Relaxed structures: amorphous La0.6Si0.4O1.24N0.31 on 4H-SiC

The learned potential PET-MAD made the insulator by melting and quenching. DFT then relaxed each cell, the stacks only partly.

A periodic stack with two interfaces, and hydrogen caps where the channel is cut (C120H24La21N13O52Si134), relaxed in r2SCAN:
364
Lattice="9.2284 5.328 0 -9.2284 5.328 0 0 0 44.9332" pbc="T T T"
Si -1.529 2.65 0.027
Si -4.604 2.682 0.027
Si -9.222 5.327 0.018
Si -6.136 5.311 0.016
Si -4.612 7.96 0.002
Si 1.547 2.656 0.107
Si -0.004 5.329 0.078
Si 3.054 5.324 0.058
C 1.542 9.742 0.545
C -3.061 1.771 0.622
C -1.551 4.434 0.577
C 4.608 4.424 0.57
C -4.608 4.451 0.648
C -6.15 7.092 0.647
C -3.067 7.103 0.609
C 0.004 7.105 0.628
C 3.081 7.098 0.637
C -1.534 9.765 0.57
C 0.005 1.764 0.676
C 1.533 4.427 0.674
Si -3.071 1.773 2.51
Si -0.003 1.771 2.545
Si -4.611 4.445 2.514
Si -1.548 4.441 2.503
Si 1.538 4.439 2.548
Si 4.616 4.436 2.5
Si -6.148 7.099 2.532
Si -3.073 7.102 2.494
Si 0.001 7.108 2.506
Si 3.073 7.105 2.512
Si -1.538 9.766 2.489
Si 1.54 9.755 2.491
C -1.538 0.888 3.142
C 1.538 0.888 3.142
C -6.152 3.552 3.142
C -3.076 3.552 3.142
C 0 3.552 3.142
C 3.076 3.552 3.142
C 6.152 3.552 3.142
C -4.614 6.216 3.142
C -1.538 6.216 3.142
C 1.538 6.216 3.142
C 4.614 6.216 3.142
C 0 8.88 3.142
Si -1.538 0.888 5.036
Si 1.538 0.888 5.036
Si -6.152 3.552 5.036
Si -3.076 3.552 5.036
Si 0 3.552 5.036
Si 3.076 3.552 5.036
Si 6.152 3.552 5.036
Si -4.614 6.216 5.036
Si -1.538 6.216 5.036
Si 1.538 6.216 5.036
Si 4.614 6.216 5.036
Si 0 8.88 5.036
C -3.076 1.776 5.666
C 0 1.776 5.666
C 3.076 1.776 5.666
C -7.69 4.44 5.666
C -4.614 4.44 5.666
C -1.538 4.44 5.666
C 1.538 4.44 5.666
C 4.614 4.44 5.666
C 7.69 4.44 5.666
C -3.076 7.104 5.666
C 0 7.104 5.666
C 3.076 7.104 5.666
Si -3.076 1.776 7.554
Si 0 1.776 7.554
Si 3.076 1.776 7.554
Si -7.69 4.44 7.554
Si -4.614 4.44 7.554
Si -1.538 4.44 7.554
Si 1.538 4.44 7.554
Si 4.614 4.44 7.554
Si 7.69 4.44 7.554
Si -3.076 7.104 7.554
Si 0 7.104 7.554
Si 3.076 7.104 7.554
C 0 0 8.178
C -4.614 2.664 8.178
C -1.538 2.664 8.178
C 1.538 2.664 8.178
C 4.614 2.664 8.178
C -6.152 5.328 8.178
C -3.076 5.328 8.178
C 0 5.328 8.178
C 3.076 5.328 8.178
C 6.152 5.328 8.178
C -1.538 7.992 8.178
C 1.538 7.992 8.178
Si 0 0 10.071
Si -4.614 2.664 10.071
Si -1.538 2.664 10.071
Si 1.538 2.664 10.071
Si 4.614 2.664 10.071
Si -6.152 5.328 10.071
Si -3.076 5.328 10.071
Si 0 5.328 10.071
Si 3.076 5.328 10.071
Si 6.152 5.328 10.071
Si -1.538 7.992 10.071
Si 1.538 7.992 10.071
C -3.076 1.776 10.702
C 0 1.776 10.702
C 3.076 1.776 10.702
C -7.69 4.44 10.702
C -4.614 4.44 10.702
C -1.538 4.44 10.702
C 1.538 4.44 10.702
C 4.614 4.44 10.702
C 7.69 4.44 10.702
C -3.076 7.104 10.702
C 0 7.104 10.702
C 3.076 7.104 10.702
H -3.076 1.776 11.772
H 0 1.776 11.772
H 3.076 1.776 11.772
H -7.69 4.44 11.772
H -4.614 4.44 11.772
H -1.538 4.44 11.772
H 1.538 4.44 11.772
H 4.614 4.44 11.772
H 7.69 4.44 11.772
H -3.076 7.104 11.772
H 0 7.104 11.772
H 3.076 7.104 11.772
H -3.076 1.776 15.632
H 0 1.776 15.632
H 3.076 1.776 15.632
H -7.69 4.44 15.632
H -4.614 4.44 15.632
H -1.538 4.44 15.632
H 1.538 4.44 15.632
H 4.614 4.44 15.632
H 7.69 4.44 15.632
H -3.076 7.104 15.632
H 0 7.104 15.632
H 3.076 7.104 15.632
C -3.076 1.776 16.702
C 0 1.776 16.702
C 3.076 1.776 16.702
C -7.69 4.44 16.702
C -4.614 4.44 16.702
C -1.538 4.44 16.702
C 1.538 4.44 16.702
C 4.614 4.44 16.702
C 7.69 4.44 16.702
C -3.076 7.104 16.702
C 0 7.104 16.702
C 3.076 7.104 16.702
Si 0 0 17.333
Si -4.614 2.664 17.333
Si -1.538 2.664 17.333
Si 1.538 2.664 17.333
Si 4.614 2.664 17.333
Si -6.152 5.328 17.333
Si -3.076 5.328 17.333
Si 0 5.328 17.333
Si 3.076 5.328 17.333
Si 6.152 5.328 17.333
Si -1.538 7.992 17.333
Si 1.538 7.992 17.333
C 0 0 19.227
C -4.614 2.664 19.227
C -1.538 2.664 19.227
C 1.538 2.664 19.227
C 4.614 2.664 19.227
C -6.152 5.328 19.227
C -3.076 5.328 19.227
C 0 5.328 19.227
C 3.076 5.328 19.227
C 6.152 5.328 19.227
C -1.538 7.992 19.227
C 1.538 7.992 19.227
Si -3.076 1.776 19.85
Si 0 1.776 19.85
Si 3.076 1.776 19.85
Si -7.69 4.44 19.85
Si -4.614 4.44 19.85
Si -1.538 4.44 19.85
Si 1.538 4.44 19.85
Si 4.614 4.44 19.85
Si 7.69 4.44 19.85
Si -3.076 7.104 19.85
Si 0 7.104 19.85
Si 3.076 7.104 19.85
C -3.076 1.776 21.738
C 0 1.776 21.738
C 3.076 1.776 21.738
C -7.69 4.44 21.738
C -4.614 4.44 21.738
C -1.538 4.44 21.738
C 1.538 4.44 21.738
C 4.614 4.44 21.738
C 7.69 4.44 21.738
C -3.076 7.104 21.738
C 0 7.104 21.738
C 3.076 7.104 21.738
Si -1.538 0.888 22.368
Si 1.538 0.888 22.368
Si -6.152 3.552 22.368
Si -3.076 3.552 22.368
Si 0 3.552 22.368
Si 3.076 3.552 22.368
Si 6.152 3.552 22.368
Si -4.614 6.216 22.368
Si -1.538 6.216 22.368
Si 1.538 6.216 22.368
Si 4.614 6.216 22.368
Si 0 8.88 22.368
C -1.538 0.888 24.262
C 1.538 0.888 24.262
C -6.152 3.552 24.262
C -3.076 3.552 24.262
C 0 3.552 24.262
C 3.076 3.552 24.262
C 6.152 3.552 24.262
C -4.614 6.216 24.262
C -1.538 6.216 24.262
C 1.538 6.216 24.262
C 4.614 6.216 24.262
C 0 8.88 24.262
Si -3.083 1.781 24.871
Si 0.001 1.767 24.891
Si 3.072 1.781 24.901
Si -4.613 4.439 24.895
Si -1.543 4.443 24.857
Si 1.538 4.443 24.866
Si 4.615 4.433 24.897
Si -3.075 7.102 24.904
Si 0.002 7.114 24.904
Si 3.083 7.1 24.939
Si -1.527 9.768 24.92
Si 1.529 9.762 24.898
C -3.085 1.795 26.723
C -1.549 4.441 26.713
C 1.525 4.452 26.733
C -0.003 1.768 26.798
C 3.053 1.794 26.818
C 4.615 4.418 26.788
C 7.704 4.447 26.823
C -4.619 4.456 26.789
C -3.075 7.096 26.808
C 0.003 7.122 26.785
C 1.529 9.76 26.765
C 3.096 7.083 26.908
Si -1.548 2.665 27.278
Si -6.178 5.323 27.347
Si -0.025 5.34 27.341
Si 1.496 2.706 27.367
Si -3.062 5.321 27.374
Si 3.07 5.261 27.387
Si 6.151 5.362 27.368
Si -1.534 7.991 27.447
Si -4.567 2.692 27.503
Si -9.207 5.326 27.521
Si -4.61 7.975 27.462
Si 1.527 7.999 27.505
O -1.62 2.758 28.941
O -0.097 5.302 28.939
O 1.358 2.936 29.038
O -6.293 5.268 29.009
O 6.099 5.488 28.959
O 2.978 4.992 29.084
O -2.961 5.144 29.081
O -4.613 7.907 29.099
O -1.596 7.92 29.084
N -4.338 2.848 29.216
N -8.989 5.377 29.248
N 1.573 8.156 29.216
Si -2.897 3.547 29.715
Si -7.637 4.441 29.751
Si 2.085 4.001 30.088
La 6.273 4.049 30.583
La -1.068 6.289 30.632
La 3.287 6.997 30.574
La -0.262 1.858 30.793
La -5.141 6.424 30.838
O 1.304 5.095 31.046
O 2.546 2.916 31.225
N -2.23 3.646 31.243
O -7.111 4.58 31.312
O 4.613 5.33 31.603
O -3.207 7.211 31.666
O 7.63 5.639 31.942
O -0.693 8.53 32.678
Si -1.999 3.74 32.92
O 2.789 6.928 32.944
O -0.391 3.258 33.18
Si -1.041 10.045 33.157
La 1.548 4.821 33.357
N -2.471 5.143 33.687
La 5.009 6.026 33.66
O -2.745 2.55 33.81
La 1.806 8.85 33.764
O -8.986 5.461 33.854
O 7.028 4.683 34.312
La -2.299 7.246 34.259
O 3.6 4.225 34.443
O 0.105 6.338 34.572
La -0.97 1.654 35.257
N -5.924 4.288 35.349
La -3.6 4.194 35.656
Si 3.162 4.44 35.995
O 5.861 6.772 36.041
Si 0.729 6.566 36.069
N 2.256 5.826 36.181
O 0.739 8.237 36.203
O 2.348 3.043 36.329
O -3.238 6.475 36.445
O -1.222 3.522 36.761
O 4.527 4.533 36.942
O 0.594 1.259 37.238
La -6.961 4.561 37.235
Si 5.482 5.828 37.285
N -0.137 6.077 37.489
Si 1.727 2.397 37.702
Si -0.566 4.492 37.895
O 6.851 5.328 37.992
O -4.489 4.108 38.248
O 4.513 6.769 38.271
La -0.996 8.426 38.297
O 0.872 3.661 38.41
La -4.052 6.514 38.619
N 2.807 1.746 38.783
La 2.067 6.257 38.864
O 1.188 8.433 39.053
Si -4.444 2.808 39.209
La -1.054 1.588 39.296
O -1.416 4.31 39.267
N -2.146 7.269 39.952
O -3.161 2.359 40.093
O 3.507 8.116 40.22
O -0.725 10.034 40.31
O 4.457 4.374 40.713
La 2.715 3.01 40.94
N 1.369 5.69 41.011
O -4.956 6.365 41.084
O 0.32 1.947 41.182
La 1.409 9.3 41.233
La -1.421 5.468 41.298
La -2.595 9.009 41.525
La 4.528 6.548 41.809
Si -4.639 6.139 42.638
Si 1.46 6.097 42.616
Si 0.08 1.826 42.751
N -3.206 5.425 43.122
N 1.559 7.734 43.1
O 6.075 5.357 43.249
O -1.495 7.957 43.239
O 0.09 0.25 43.264
O -1.272 2.562 43.293
O 2.826 5.332 43.322
O -6.023 5.422 43.28
O -4.706 7.743 43.263
O 1.417 2.576 43.367
O -4.573 2.718 43.367
O 0.145 5.353 43.356
Si -3.089 5.332 44.832
Si 1.549 7.944 44.828
Si 6.151 5.337 44.875
Si -1.526 7.97 44.859

A periodic stack with two interfaces, and hydrogen caps where the channel is cut (C120H24La21N13O52Si134), relaxed in r2SCAN:
364
Lattice="9.2284 5.328 0 -9.2284 5.328 0 0 0 44.9086" pbc="T T T"
Si -1.594 2.692 0.012
Si -9.194 5.318 0.042
Si -0.034 5.341 0.049
Si 6.242 5.34 0.009
Si -3.065 5.347 0.434
C -0.033 1.778 0.604
C 3.095 1.796 0.563
C -4.601 4.423 0.6
C 1.51 4.425 0.615
C -7.627 4.458 0.553
C 4.63 4.485 0.598
C -3.058 7.145 0.575
C 0.007 7.115 0.645
C 3.067 7.096 0.616
C -1.538 4.444 0.717
C 6.149 7.105 0.654
C -1.491 9.758 0.691
Si -0.009 1.771 2.503
Si 3.074 1.779 2.467
Si -7.675 4.447 2.472
Si -4.621 4.43 2.539
Si 1.539 4.437 2.502
Si 4.61 4.452 2.489
Si -3.072 7.122 2.545
Si 0.007 7.112 2.517
Si 3.076 7.096 2.498
Si 6.15 7.096 2.516
Si -1.525 9.766 2.537
Si -1.532 4.433 2.59
C -1.538 0.888 3.142
C 1.538 0.888 3.142
C -6.152 3.552 3.142
C -3.076 3.552 3.142
C 0 3.552 3.142
C 3.076 3.552 3.142
C 6.152 3.552 3.142
C -4.614 6.216 3.142
C -1.538 6.216 3.142
C 1.538 6.216 3.142
C 4.614 6.216 3.142
C 0 8.88 3.142
Si -1.538 0.888 5.036
Si 1.538 0.888 5.036
Si -6.152 3.552 5.036
Si -3.076 3.552 5.036
Si 0 3.552 5.036
Si 3.076 3.552 5.036
Si 6.152 3.552 5.036
Si -4.614 6.216 5.036
Si -1.538 6.216 5.036
Si 1.538 6.216 5.036
Si 4.614 6.216 5.036
Si 0 8.88 5.036
C -3.076 1.776 5.666
C 0 1.776 5.666
C 3.076 1.776 5.666
C -7.69 4.44 5.666
C -4.614 4.44 5.666
C -1.538 4.44 5.666
C 1.538 4.44 5.666
C 4.614 4.44 5.666
C 7.69 4.44 5.666
C -3.076 7.104 5.666
C 0 7.104 5.666
C 3.076 7.104 5.666
Si -3.076 1.776 7.554
Si 0 1.776 7.554
Si 3.076 1.776 7.554
Si -7.69 4.44 7.554
Si -4.614 4.44 7.554
Si -1.538 4.44 7.554
Si 1.538 4.44 7.554
Si 4.614 4.44 7.554
Si 7.69 4.44 7.554
Si -3.076 7.104 7.554
Si 0 7.104 7.554
Si 3.076 7.104 7.554
C 0 0 8.178
C -4.614 2.664 8.178
C -1.538 2.664 8.178
C 1.538 2.664 8.178
C 4.614 2.664 8.178
C -6.152 5.328 8.178
C -3.076 5.328 8.178
C 0 5.328 8.178
C 3.076 5.328 8.178
C 6.152 5.328 8.178
C -1.538 7.992 8.178
C 1.538 7.992 8.178
Si 0 0 10.071
Si -4.614 2.664 10.071
Si -1.538 2.664 10.071
Si 1.538 2.664 10.071
Si 4.614 2.664 10.071
Si -6.152 5.328 10.071
Si -3.076 5.328 10.071
Si 0 5.328 10.071
Si 3.076 5.328 10.071
Si 6.152 5.328 10.071
Si -1.538 7.992 10.071
Si 1.538 7.992 10.071
C -3.076 1.776 10.702
C 0 1.776 10.702
C 3.076 1.776 10.702
C -7.69 4.44 10.702
C -4.614 4.44 10.702
C -1.538 4.44 10.702
C 1.538 4.44 10.702
C 4.614 4.44 10.702
C 7.69 4.44 10.702
C -3.076 7.104 10.702
C 0 7.104 10.702
C 3.076 7.104 10.702
H -3.076 1.776 11.772
H 0 1.776 11.772
H 3.076 1.776 11.772
H -7.69 4.44 11.772
H -4.614 4.44 11.772
H -1.538 4.44 11.772
H 1.538 4.44 11.772
H 4.614 4.44 11.772
H 7.69 4.44 11.772
H -3.076 7.104 11.772
H 0 7.104 11.772
H 3.076 7.104 11.772
H -3.076 1.776 15.632
H 0 1.776 15.632
H 3.076 1.776 15.632
H -7.69 4.44 15.632
H -4.614 4.44 15.632
H -1.538 4.44 15.632
H 1.538 4.44 15.632
H 4.614 4.44 15.632
H 7.69 4.44 15.632
H -3.076 7.104 15.632
H 0 7.104 15.632
H 3.076 7.104 15.632
C -3.076 1.776 16.702
C 0 1.776 16.702
C 3.076 1.776 16.702
C -7.69 4.44 16.702
C -4.614 4.44 16.702
C -1.538 4.44 16.702
C 1.538 4.44 16.702
C 4.614 4.44 16.702
C 7.69 4.44 16.702
C -3.076 7.104 16.702
C 0 7.104 16.702
C 3.076 7.104 16.702
Si 0 0 17.333
Si -4.614 2.664 17.333
Si -1.538 2.664 17.333
Si 1.538 2.664 17.333
Si 4.614 2.664 17.333
Si -6.152 5.328 17.333
Si -3.076 5.328 17.333
Si 0 5.328 17.333
Si 3.076 5.328 17.333
Si 6.152 5.328 17.333
Si -1.538 7.992 17.333
Si 1.538 7.992 17.333
C 0 0 19.227
C -4.614 2.664 19.227
C -1.538 2.664 19.227
C 1.538 2.664 19.227
C 4.614 2.664 19.227
C -6.152 5.328 19.227
C -3.076 5.328 19.227
C 0 5.328 19.227
C 3.076 5.328 19.227
C 6.152 5.328 19.227
C -1.538 7.992 19.227
C 1.538 7.992 19.227
Si -3.076 1.776 19.85
Si 0 1.776 19.85
Si 3.076 1.776 19.85
Si -7.69 4.44 19.85
Si -4.614 4.44 19.85
Si -1.538 4.44 19.85
Si 1.538 4.44 19.85
Si 4.614 4.44 19.85
Si 7.69 4.44 19.85
Si -3.076 7.104 19.85
Si 0 7.104 19.85
Si 3.076 7.104 19.85
C -3.076 1.776 21.738
C 0 1.776 21.738
C 3.076 1.776 21.738
C -7.69 4.44 21.738
C -4.614 4.44 21.738
C -1.538 4.44 21.738
C 1.538 4.44 21.738
C 4.614 4.44 21.738
C 7.69 4.44 21.738
C -3.076 7.104 21.738
C 0 7.104 21.738
C 3.076 7.104 21.738
Si -1.538 0.888 22.369
Si 1.538 0.888 22.369
Si -6.152 3.552 22.369
Si -3.076 3.552 22.369
Si 0 3.552 22.369
Si 3.076 3.552 22.369
Si 6.152 3.552 22.369
Si -4.614 6.216 22.369
Si -1.538 6.216 22.369
Si 1.538 6.216 22.369
Si 4.614 6.216 22.369
Si 0 8.88 22.369
C -1.538 0.888 24.262
C 1.538 0.888 24.262
C -6.152 3.552 24.262
C -3.076 3.552 24.262
C 0 3.552 24.262
C 3.076 3.552 24.262
C 6.152 3.552 24.262
C -4.614 6.216 24.262
C -1.538 6.216 24.262
C 1.538 6.216 24.262
C 4.614 6.216 24.262
C 0 8.88 24.262
Si -3.075 1.776 24.893
Si 0.001 1.763 24.881
Si -4.616 4.447 24.877
Si -1.541 4.444 24.882
Si 1.542 4.442 24.873
Si 4.621 4.435 24.909
Si -6.146 7.097 24.906
Si -3.093 7.096 24.915
Si 0.006 7.1 24.901
Si 3.066 7.104 24.864
Si -1.542 9.757 24.897
Si 1.53 9.772 24.907
C -4.628 4.439 26.739
C 1.552 4.432 26.73
C 3.052 7.106 26.711
C -0.007 1.736 26.773
C -3.073 1.779 26.83
C -1.544 4.44 26.755
C 4.624 4.446 26.798
C -6.155 7.08 26.818
C -3.133 7.069 26.805
C 0.005 7.092 26.796
C -1.56 9.728 26.786
C 1.508 9.78 26.806
Si -1.506 2.68 27.334
Si 1.545 2.654 27.307
Si 4.566 7.994 27.284
Si -6.159 5.301 27.422
Si -3.095 5.279 27.449
Si 0.014 5.309 27.391
Si 6.158 5.308 27.427
Si 3.083 5.352 27.37
Si -1.583 7.92 27.375
Si 1.539 7.998 27.434
Si 4.573 2.686 27.529
Si -0.052 10.609 27.455
O 4.388 8.095 28.926
O 1.411 2.748 28.963
O -1.261 2.765 29.024
O 3.121 5.456 28.975
O -1.638 7.727 28.981
O -6.106 5.075 29.078
O -3.118 5.123 29.09
N 0.057 5.138 29.102
O 8.948 5.221 29.125
O 6.33 5.404 29.087
N 1.664 8.103 29.144
N 4.436 2.766 29.233
Si 0.104 3.55 29.594
Si 3.067 8.857 29.697
Si 7.621 5.173 30.114
La 0.05 7.063 30.441
La -3.434 6.981 30.471
La -3.175 2.816 30.646
La 2.989 4.113 30.623
O -1.829 9.133 31.05
O 0.482 3.422 31.153
N -1.694 1.035 31.332
N -5.676 3.382 31.312
O 4.51 6.182 31.889
O 1.851 6.529 31.953
Si 3.298 7.261 32.158
O 4.36 2.886 32.398
La -0.319 2.033 32.786
N -2.314 3.8 32.76
La 6.167 4.76 32.831
N -1.115 6.623 33.18
Si -1.457 5.024 33.611
O 3.254 7.672 33.754
La 0.793 7.68 33.949
Si 3.977 2.726 34.003
O 0.015 4.19 34.013
O 7.99 5.46 34.121
O 2.662 3.794 34.225
La -4.318 3.815 34.333
N -5.512 6.497 34.603
O 5.295 3.393 34.741
O -8.016 5.348 34.878
Si 1.334 4.426 34.978
O -2.205 5.015 35.153
O 1.338 5.997 35.406
Si -0.353 10.442 35.424
Si -6.591 5.75 35.659
O -0.483 8.863 35.835
O -3.401 2.113 36.05
La -2.512 7.247 36.016
O -5.892 4.313 36.099
O 1.049 3.509 36.266
O -0.589 0.85 36.597
La -1.348 3.158 36.764
O 3.815 5.684 36.943
O -6.853 6.429 37.15
Si 5.154 6.584 37.317
La 3.121 3.527 37.6
O -4.172 7.569 37.583
La 2.021 7.186 37.716
O -2.574 4.932 37.948
O 6.212 5.603 38.084
La -4.996 5.157 38.24
N 4.433 7.84 38.282
O -1.378 7.197 38.41
O 1.362 5.038 38.631
La 0.272 0.2 38.721
O 1.706 9.158 38.847
O -0.184 2.734 38.882
Si -1.99 5.87 39.198
La -2.865 8.88 39.349
Si 0.349 4.138 39.55
Si 4.386 7.902 39.941
O -3.302 6.316 40.105
O 4.26 3.849 40.162
N -0.909 5.057 40.213
O -5.097 4.154 40.405
O 1.527 0.899 40.61
O 3.092 7.092 40.587
O -3.465 2.241 40.763
O 1.218 3.704 40.877
N 8.05 4.653 40.902
La 1.998 9.483 41.602
La -0.434 1.968 41.702
La 3.177 2.308 41.673
La 1.014 6.007 41.775
La 4.766 5.638 41.878
La -3.465 4.392 42.096
Si -1.402 9.756 42.552
N -5.748 5.365 43.018
O 4.719 2.893 43.237
O 2.894 5.285 43.241
N 6.574 5.339 43.248
O -1.404 8.232 43.246
O 1.381 2.514 43.256
O -1.734 2.95 43.315
O 1.473 7.878 43.253
O 4.642 7.913 43.26
O -0.01 10.522 43.262
O -0.296 5.345 43.37
Si -6.06 5.37 44.701
Si 4.616 2.736 44.838
Si 1.509 2.644 44.871
Si 3.034 5.319 44.884
Si 4.614 7.937 44.877
Si -1.478 8.027 44.898
Si 1.545 7.981 44.879
